Relaxed point defects in CrTi3N4 (Pm-3m)

Each is one defect in a periodic cell, named by the atoms that it adds and removes. Nearby atoms may have rearranged, and its site needn't be the most stable one. Unless it was free, the lattice is the bulk crystal's, which may come from another functional.

One interstitial H atom (Cr8HN32Ti24, net moment 19.2 μB), relaxed in r2SCAN with the lattice free:
65
Lattice="8.451 -0.0097 0.0113 -0.0097 8.4313 0.0097 8.4526 8.4313 8.472" pbc="T T T"
N 4.215 2.103 0.011
N 2.098 4.213 0.016
Cr 4.211 4.219 0.016
N 6.322 4.213 0.014
Cr 8.436 4.228 0.019
Ti 2.117 6.314 0.019
N 4.21 6.319 0.016
Ti 6.303 6.316 0.018
N 8.436 6.317 0.023
N 2.098 8.426 0.017
Cr 4.209 8.419 0.017
Ti 8.397 2.053 1.935
Ti 4.229 2.11 2.094
N 6.329 2.102 2.112
N 4.21 4.213 2.128
Ti 6.348 4.211 2.142
N 8.432 4.194 2.144
Ti 4.207 6.314 2.109
N 6.323 6.318 2.13
Ti 8.44 6.326 2.113
N 10.549 6.308 2.14
N 4.21 8.426 2.128
Ti 6.327 8.426 2.138
N 8.433 8.422 2.125
Ti 10.541 8.43 2.147
Ti 10.527 4.19 2.161
N 10.534 10.521 2.154
H 9.017 11.087 3.672
N 6.323 4.224 4.241
Ti 6.303 6.337 4.241
Ti 10.576 6.326 4.249
N 8.441 6.352 4.248
Cr 4.227 8.416 4.241
N 6.335 8.438 4.24
Cr 8.448 8.422 4.241
N 4.245 10.54 4.248
Ti 6.248 10.542 4.242
Cr 12.669 4.228 4.253
Cr 8.396 4.344 4.292
N 12.666 6.317 4.253
N 10.564 8.422 4.256
N 8.407 10.518 4.282
Ti 10.744 10.484 4.301
N 10.535 12.626 4.266
Ti 6.346 8.439 6.343
Ti 6.339 12.652 6.349
N 14.783 6.321 6.368
N 8.448 8.438 6.354
Ti 10.551 8.426 6.362
N 12.675 8.423 6.369
N 6.338 10.546 6.351
Ti 8.446 10.542 6.441
N 10.567 10.533 6.37
Ti 12.683 10.536 6.399
Ti 10.537 12.642 6.35
N 12.665 12.645 6.376
N 8.438 12.655 6.375
N 10.549 14.75 6.375
Ti 12.66 14.748 6.396
Ti 8.437 14.768 6.395
N 8.441 10.54 8.443
N 14.782 8.423 8.475
Ti 10.585 10.541 8.469
Ti 14.752 10.536 8.468
Cr 8.438 16.847 8.471
